Relaxed structures from a DFT study of Co at the coincidence interface of Ru(0001) with TiN(001)

They can include metastable forms and reference structures, such as a clean host or a free molecule. Learned potentials proposed many of the starting structures, and made any amorphous part.

A slab (CoN44Ru95Ti44, net moment 2.2 μB), relaxed in r2SCAN with the first 38 atoms held:
184
Lattice="-2.7043 9.368 0 -10.8172 0 0 0 0 32.19" pbc="T T F"
N -4.201 0.799 12.841
Ti -6.295 1.341 12.812
Ti -3.885 2.95 12.849
N -5.932 3.42 12.803
Ti -7.97 3.885 12.824
Ti -5.561 5.494 12.841
N -7.658 6.037 12.838
N -5.207 7.596 12.832
Ti -7.274 8.098 12.827
N -9.36 8.602 12.834
Ti -2.168 0.465 12.855
N -8.354 1.766 12.853
N -1.807 2.53 12.89
N -10.05 4.297 12.887
Ti -1.456 4.745 12.945
N -3.506 5.061 12.86
Ti -9.691 6.379 12.852
N -11.797 6.827 12.91
Ti -3.165 7.312 12.892
Ti -11.395 8.887 12.901
N -2.778 9.357 12.914
Ti -10.409 2.086 12.95
Ru -7.976 2.171 14.945
Ru -5.228 7.061 14.946
Ru -3.906 0.036 14.987
Ru -2.406 2.287 15.001
Ru -9.383 4.516 14.982
Ru -3.836 4.66 14.959
Ru -7.951 6.779 14.987
Ru -9.302 9.159 14.955
Ru -5.298 2.245 15.125
Ru -6.622 4.506 15.125
Ru -3.728 9.281 15.093
Ru -10.725 6.883 15.151
Ru -2.468 6.917 15.277
Ru -12.013 9.252 15.31
Ru -10.657 2.24 15.373
Ru -11.979 4.565 15.367
N -2.115 0.434 6.516
N -6.3 1.29 6.502
N -10.48 2.142 6.518
N -3.836 2.989 6.509
N -8.023 3.845 6.506
N -1.379 4.692 6.52
N -5.559 5.545 6.503
N -9.744 6.399 6.513
N -3.099 7.245 6.52
N -7.282 8.102 6.501
N -11.465 8.956 6.518
Ti -0.028 0.012 6.684
Ti -4.201 0.86 6.661
Ti -8.398 1.716 6.674
Ti -1.743 2.568 6.682
Ti -5.93 3.415 6.654
Ti -10.115 4.267 6.681
Ti -3.462 5.118 6.676
Ti -7.658 5.971 6.661
Ti -11.831 6.822 6.683
Ti -5.185 7.671 6.668
Ti -9.379 8.53 6.667
N -4.208 0.861 8.631
Ti -6.302 1.29 8.649
N -8.392 1.713 8.649
N -5.929 3.416 8.622
Ti -5.556 5.543 8.648
N -7.65 5.972 8.63
N -5.189 7.675 8.641
Ti -7.281 8.1 8.647
N -9.373 8.526 8.639
N -0.027 0.012 8.661
Ti -2.118 0.436 8.665
Ti -10.481 2.136 8.674
N -1.746 2.568 8.664
Ti -3.837 2.987 8.656
Ti -8.022 3.848 8.653
N -10.112 4.267 8.663
Ti -1.378 4.697 8.676
N -3.466 5.121 8.652
Ti -9.741 6.398 8.662
N -11.831 6.822 8.659
Ti -3.099 7.254 8.673
Ti -11.465 8.948 8.671
Ti -4.198 0.841 10.709
Ti -8.397 1.725 10.735
Ti -5.926 3.421 10.7
Ti -3.467 5.105 10.739
Ti -7.655 5.995 10.707
Ti -5.185 7.648 10.725
Ti -9.379 8.551 10.721
Ti -0.029 0.018 10.756
N -2.116 0.431 10.781
N -6.299 1.293 10.754
N -10.481 2.142 10.818
Ti -1.742 2.576 10.769
N -3.837 2.981 10.771
N -8.021 3.852 10.761
Ti -10.118 4.257 10.772
N -1.377 4.691 10.819
N -5.56 5.541 10.761
N -9.743 6.402 10.78
Ti -11.83 6.813 10.754
N -3.097 7.245 10.8
N -7.282 8.102 10.755
N -11.467 8.955 10.802
Ru -5.226 0.674 17.15
Ru -6.584 7.727 17.112
Ru -7.893 0.668 17.226
Ru -2.514 0.67 17.174
Ru -6.586 2.996 17.205
Ru -3.875 3.025 17.188
Ru -7.925 5.329 17.182
Ru -5.228 5.385 17.164
Ru -9.262 7.673 17.157
Ru -3.892 7.699 17.213
Ru -9.245 3.029 17.274
Ru -10.595 5.374 17.298
Ru -2.55 5.353 17.303
Ru -11.974 7.711 17.34
Ru -10.641 0.678 17.354
Ru -1.2 3.008 17.352
Ru -5.223 2.229 19.333
Ru -6.57 4.578 19.333
Ru -3.899 4.569 19.34
Ru -7.918 6.918 19.32
Ru -5.243 6.92 19.333
Ru -9.266 9.25 19.331
Ru -6.582 9.258 19.317
Ru -10.622 2.25 19.401
Ru -7.92 2.225 19.363
Ru -2.553 2.221 19.356
Ru -11.984 4.589 19.39
Ru -9.268 4.577 19.369
Ru -10.616 6.923 19.384
Ru -2.537 6.923 19.381
Ru -11.969 9.272 19.397
Ru -3.897 9.253 19.364
Ru -10.638 0.672 21.51
Ru -7.918 0.672 21.514
Ru -5.221 0.674 21.48
Ru -2.527 0.673 21.505
Ru -9.277 3.015 21.523
Ru -6.57 3.017 21.482
Ru -3.878 3.021 21.509
Ru -1.177 3.014 21.507
Ru -10.629 5.355 21.518
Ru -7.921 5.362 21.49
Ru -5.227 5.36 21.492
Ru -2.53 5.357 21.5
Ru -11.982 7.697 21.519
Ru -9.269 7.702 21.49
Ru -6.579 7.704 21.478
Ru -3.882 7.701 21.502
Ru -7.922 2.234 23.635
Ru -5.226 2.234 23.647
Ru -2.525 2.228 23.643
Ru -9.262 4.586 23.625
Ru -6.588 4.584 23.624
Ru -3.873 4.578 23.647
Ru -10.627 6.919 23.642
Ru -7.928 6.908 23.618
Ru -5.231 6.916 23.634
Ru -2.525 6.921 23.648
Ru -11.983 9.263 23.647
Ru -9.276 9.261 23.642
Ru -6.583 9.259 23.644
Ru -3.875 9.261 23.648
Ru -10.636 2.236 23.657
Ru -11.992 4.577 23.655
Ru -10.62 0.678 25.686
Ru -7.916 0.65 25.69
Ru -5.231 0.697 25.687
Ru -2.536 0.657 25.689
Ru -9.287 3.025 25.682
Ru -6.569 3.016 25.678
Ru -3.871 3.008 25.69
Ru -1.172 3.017 25.689
Ru -10.627 5.344 25.679
Co -7.924 5.357 25.659
Ru -5.233 5.35 25.679
Ru -2.52 5.361 25.685
Ru -11.984 7.702 25.689
Ru -9.276 7.7 25.678
Ru -6.579 7.692 25.677
Ru -3.876 7.698 25.688

A slab (CoN44Ru95Ti44, net moment 2.8 μB), relaxed in r2SCAN with the first 38 atoms held:
184
Lattice="-2.7043 9.368 0 -10.8172 0 0 0 0 32.19" pbc="T T F"
N -4.201 0.799 12.841
Ti -6.295 1.341 12.812
Ti -3.885 2.95 12.849
N -5.932 3.42 12.803
Ti -7.97 3.885 12.824
Ti -5.561 5.494 12.841
N -7.658 6.037 12.838
N -5.207 7.596 12.832
Ti -7.274 8.098 12.827
N -9.36 8.602 12.834
Ti -2.168 0.465 12.855
N -8.354 1.766 12.853
N -1.807 2.53 12.89
N -10.05 4.297 12.887
Ti -1.456 4.745 12.945
N -3.506 5.061 12.86
Ti -9.691 6.379 12.852
N -11.797 6.827 12.91
Ti -3.165 7.312 12.892
Ti -11.395 8.887 12.901
N -2.778 9.357 12.914
Ti -10.409 2.086 12.95
Ru -7.976 2.171 14.945
Ru -5.228 7.061 14.946
Ru -3.906 0.036 14.987
Ru -2.406 2.287 15.001
Ru -9.383 4.516 14.982
Ru -3.836 4.66 14.959
Ru -7.951 6.779 14.987
Ru -9.302 9.159 14.955
Ru -5.298 2.245 15.125
Ru -6.622 4.506 15.125
Ru -3.728 9.281 15.093
Ru -10.725 6.883 15.151
Ru -2.468 6.917 15.277
Ru -12.013 9.252 15.31
Ru -10.657 2.24 15.373
Ru -11.979 4.565 15.367
N -2.115 0.433 6.516
N -6.3 1.289 6.502
N -10.481 2.141 6.518
N -3.837 2.989 6.509
N -8.023 3.845 6.506
N -1.38 4.692 6.52
N -5.559 5.545 6.503
N -9.744 6.399 6.513
N -3.099 7.245 6.52
N -7.282 8.101 6.501
N -11.465 8.955 6.518
Ti -0.028 0.012 6.684
Ti -4.201 0.859 6.662
Ti -8.398 1.716 6.674
Ti -1.742 2.567 6.682
Ti -5.93 3.415 6.655
Ti -10.116 4.267 6.681
Ti -3.462 5.119 6.676
Ti -7.658 5.972 6.661
Ti -11.831 6.822 6.683
Ti -5.184 7.671 6.668
Ti -9.379 8.531 6.667
N -4.209 0.861 8.631
Ti -6.302 1.29 8.648
N -8.392 1.713 8.649
N -5.93 3.417 8.622
Ti -5.557 5.542 8.648
N -7.65 5.972 8.631
N -5.19 7.674 8.642
Ti -7.281 8.099 8.648
N -9.373 8.526 8.639
N -0.028 0.012 8.661
Ti -2.118 0.436 8.665
Ti -10.481 2.137 8.674
N -1.746 2.567 8.664
Ti -3.837 2.987 8.656
Ti -8.022 3.848 8.653
N -10.112 4.267 8.662
Ti -1.378 4.697 8.676
N -3.466 5.121 8.652
Ti -9.742 6.398 8.662
N -11.831 6.823 8.659
Ti -3.099 7.254 8.673
Ti -11.466 8.948 8.672
Ti -4.198 0.841 10.708
Ti -8.398 1.725 10.736
Ti -5.926 3.421 10.7
Ti -3.467 5.105 10.739
Ti -7.655 5.995 10.707
Ti -5.185 7.648 10.725
Ti -9.378 8.551 10.72
Ti -0.029 0.018 10.756
N -2.116 0.432 10.781
N -6.299 1.293 10.754
N -10.481 2.142 10.817
Ti -1.742 2.575 10.769
N -3.837 2.98 10.771
N -8.021 3.852 10.761
Ti -10.119 4.257 10.772
N -1.377 4.691 10.819
N -5.56 5.54 10.761
N -9.743 6.402 10.78
Ti -11.83 6.813 10.754
N -3.097 7.245 10.8
N -7.282 8.102 10.756
N -11.467 8.955 10.803
Ru -6.584 7.725 17.121
Ru -7.891 0.665 17.225
Ru -5.228 0.673 17.15
Ru -2.514 0.67 17.174
Ru -6.584 2.997 17.213
Ru -3.874 3.024 17.187
Ru -7.925 5.327 17.175
Ru -5.229 5.384 17.166
Ru -9.262 7.674 17.158
Ru -3.891 7.698 17.211
Ru -9.245 3.028 17.274
Ru -10.595 5.373 17.298
Ru -2.55 5.353 17.303
Ru -11.974 7.712 17.344
Ru -10.641 0.678 17.354
Ru -1.199 3.008 17.352
Ru -5.222 2.229 19.333
Ru -6.57 4.578 19.334
Ru -3.901 4.569 19.339
Ru -7.921 6.917 19.322
Ru -5.243 6.92 19.325
Ru -9.266 9.248 19.341
Ru -6.582 9.258 19.317
Ru -10.622 2.249 19.4
Ru -7.919 2.223 19.357
Ru -2.551 2.22 19.354
Ru -11.983 4.591 19.39
Ru -9.268 4.576 19.37
Ru -10.613 6.922 19.378
Ru -2.536 6.922 19.383
Ru -11.968 9.275 19.399
Ru -3.897 9.253 19.362
Ru -10.64 0.672 21.511
Ru -7.904 0.662 21.511
Ru -5.232 0.668 21.468
Ru -2.525 0.676 21.504
Ru -9.276 3.012 21.523
Ru -6.572 3.018 21.485
Ru -3.877 3.015 21.502
Ru -1.177 3.015 21.503
Ru -10.623 5.356 21.521
Ru -7.924 5.36 21.485
Ru -5.228 5.362 21.493
Ru -2.533 5.355 21.501
Ru -11.983 7.695 21.516
Ru -9.27 7.714 21.487
Ru -6.579 7.701 21.48
Ru -3.881 7.701 21.495
Ru -7.918 2.228 23.634
Ru -5.236 2.222 23.637
Ru -2.525 2.234 23.645
Ru -9.269 4.567 23.644
Ru -6.583 4.589 23.642
Ru -3.885 4.561 23.638
Ru -10.624 6.931 23.641
Ru -7.933 6.928 23.631
Ru -5.228 6.917 23.634
Ru -2.527 6.919 23.645
Ru -11.974 9.258 23.641
Co -9.277 9.26 23.619
Ru -6.592 9.256 23.63
Ru -3.88 9.259 23.646
Ru -10.634 2.236 23.651
Ru -11.983 4.585 23.65
Ru -10.628 0.666 25.681
Ru -7.911 0.663 25.664
Ru -5.24 0.661 25.661
Ru -2.531 0.67 25.682
Ru -9.278 2.999 25.689
Ru -6.575 3.03 25.67
Ru -3.882 3.002 25.684
Ru -1.167 3.023 25.685
Ru -10.628 5.36 25.684
Ru -7.929 5.366 25.685
Ru -5.228 5.357 25.686
Ru -2.529 5.354 25.68
Ru -11.992 7.69 25.673
Ru -9.278 7.715 25.664
Ru -6.57 7.692 25.67
Ru -3.877 7.694 25.684

A slab (CoN44Ru96Ti44, net moment 2.6 μB), relaxed in r2SCAN with the first 38 atoms held:
185
Lattice="-2.7043 9.368 0 -10.8172 0 0 0 0 32.19" pbc="T T F"
N -4.201 0.799 12.841
Ti -6.295 1.341 12.812
Ti -3.885 2.95 12.849
N -5.932 3.42 12.803
Ti -7.97 3.885 12.824
Ti -5.561 5.494 12.841
N -7.658 6.037 12.838
N -5.207 7.596 12.832
Ti -7.274 8.098 12.827
N -9.36 8.602 12.834
Ti -2.168 0.465 12.855
N -8.354 1.766 12.853
N -1.807 2.53 12.89
N -10.05 4.297 12.887
Ti -1.456 4.745 12.945
N -3.506 5.061 12.86
Ti -9.691 6.379 12.852
N -11.797 6.827 12.91
Ti -3.165 7.312 12.892
Ti -11.395 8.887 12.901
N -2.778 9.357 12.914
Ti -10.409 2.086 12.95
Ru -7.976 2.171 14.945
Ru -5.228 7.061 14.946
Ru -3.906 0.036 14.987
Ru -2.406 2.287 15.001
Ru -9.383 4.516 14.982
Ru -3.836 4.66 14.959
Ru -7.951 6.779 14.987
Ru -9.302 9.159 14.955
Ru -5.298 2.245 15.125
Ru -6.622 4.506 15.125
Ru -3.728 9.281 15.093
Ru -10.725 6.883 15.151
Ru -2.468 6.917 15.277
Ru -12.013 9.252 15.31
Ru -10.657 2.24 15.373
Ru -11.979 4.565 15.367
Co -7.439 7.975 4.729
N -2.105 0.441 6.528
N -6.31 1.309 6.52
N -10.483 2.143 6.524
N -3.833 2.988 6.509
N -8.024 3.845 6.505
N -1.378 4.689 6.528
N -5.546 5.526 6.522
N -9.767 6.379 6.54
N -3.095 7.242 6.519
N -7.273 8.112 6.548
N -11.467 8.96 6.518
Ti -4.198 0.932 6.638
Ti -7.656 5.896 6.617
Ti -5.119 7.649 6.641
Ti -9.442 8.563 6.623
Ti -0.016 0.031 6.684
Ti -8.396 1.742 6.677
Ti -1.73 2.565 6.686
Ti -5.929 3.414 6.662
Ti -10.131 4.267 6.684
Ti -3.466 5.093 6.681
Ti -11.843 6.8 6.684
N -4.209 0.862 8.625
N -5.93 3.416 8.626
N -7.649 5.97 8.621
N -5.187 7.674 8.634
Ti -7.285 8.095 8.61
N -9.377 8.53 8.629
N -0.027 0.013 8.663
Ti -2.124 0.426 8.662
Ti -6.3 1.272 8.652
N -8.393 1.715 8.651
Ti -10.483 2.131 8.683
N -1.744 2.566 8.668
Ti -3.833 2.983 8.665
Ti -8.027 3.857 8.661
N -10.114 4.269 8.666
Ti -1.375 4.698 8.686
N -3.466 5.12 8.656
Ti -5.562 5.557 8.651
Ti -9.726 6.417 8.651
N -11.83 6.82 8.661
Ti -3.096 7.258 8.674
Ti -11.466 8.942 8.672
Ti -4.198 0.842 10.71
Ti -8.395 1.727 10.735
Ti -5.926 3.421 10.702
Ti -3.469 5.103 10.74
Ti -7.654 5.992 10.711
Ti -5.184 7.648 10.727
N -7.282 8.102 10.745
Ti -9.379 8.552 10.726
Ti -0.028 0.02 10.756
N -2.116 0.431 10.781
N -6.299 1.294 10.755
N -10.481 2.143 10.821
Ti -1.742 2.575 10.771
N -3.838 2.978 10.773
N -8.02 3.855 10.763
Ti -10.118 4.256 10.775
N -1.377 4.691 10.823
N -5.56 5.54 10.762
N -9.743 6.401 10.779
Ti -11.831 6.811 10.756
N -3.098 7.245 10.8
N -11.465 8.955 10.801
Ru -6.585 7.726 17.115
Ru -7.893 0.668 17.226
Ru -5.226 0.674 17.15
Ru -2.515 0.67 17.175
Ru -6.586 2.996 17.206
Ru -3.875 3.024 17.189
Ru -7.926 5.328 17.176
Ru -5.229 5.384 17.167
Ru -9.262 7.672 17.159
Ru -3.892 7.699 17.211
Ru -9.245 3.029 17.275
Ru -10.595 5.373 17.3
Ru -2.55 5.353 17.304
Ru -11.974 7.712 17.338
Ru -10.642 0.678 17.355
Ru -1.2 3.008 17.352
Ru -5.224 2.23 19.334
Ru -6.57 4.578 19.334
Ru -3.901 4.57 19.341
Ru -7.918 6.917 19.322
Ru -5.244 6.921 19.325
Ru -9.266 9.249 19.331
Ru -6.582 9.257 19.319
Ru -10.622 2.25 19.401
Ru -7.92 2.226 19.357
Ru -2.553 2.22 19.355
Ru -11.983 4.59 19.391
Ru -9.269 4.577 19.371
Ru -10.617 6.923 19.379
Ru -2.536 6.924 19.381
Ru -11.969 9.271 19.397
Ru -3.898 9.253 19.364
Ru -10.638 0.671 21.511
Ru -7.919 0.672 21.514
Ru -5.222 0.673 21.478
Ru -2.527 0.675 21.505
Ru -9.275 3.015 21.526
Ru -6.572 3.017 21.485
Ru -3.878 3.019 21.505
Ru -1.178 3.013 21.503
Ru -10.629 5.358 21.522
Ru -7.921 5.361 21.488
Ru -5.228 5.362 21.496
Ru -2.53 5.357 21.501
Ru -11.984 7.697 21.518
Ru -9.27 7.7 21.493
Ru -6.579 7.702 21.482
Ru -3.881 7.701 21.499
Ru -10.635 2.236 23.65
Ru -7.922 2.235 23.641
Ru -5.227 2.231 23.643
Ru -2.526 2.234 23.644
Ru -11.989 4.576 23.65
Ru -9.275 4.578 23.644
Ru -6.577 4.576 23.644
Ru -3.878 4.576 23.64
Ru -10.628 6.921 23.646
Ru -7.927 6.919 23.639
Ru -5.23 6.917 23.637
Ru -2.526 6.919 23.648
Ru -11.984 9.262 23.647
Ru -9.277 9.26 23.639
Ru -6.581 9.257 23.637
Ru -3.879 9.26 23.645
Ru -10.631 0.668 25.685
Ru -7.926 0.671 25.688
Ru -5.221 0.671 25.686
Ru -2.527 0.674 25.687
Ru -9.281 3.015 25.69
Ru -6.573 3.014 25.686
Ru -3.878 3.013 25.688
Ru -1.167 3.011 25.686
Ru -10.635 5.357 25.689
Ru -7.925 5.356 25.687
Ru -5.229 5.354 25.688
Ru -2.519 5.357 25.685
Ru -11.985 7.695 25.686
Ru -9.277 7.696 25.687
Ru -6.576 7.696 25.686
Ru -3.876 7.701 25.685
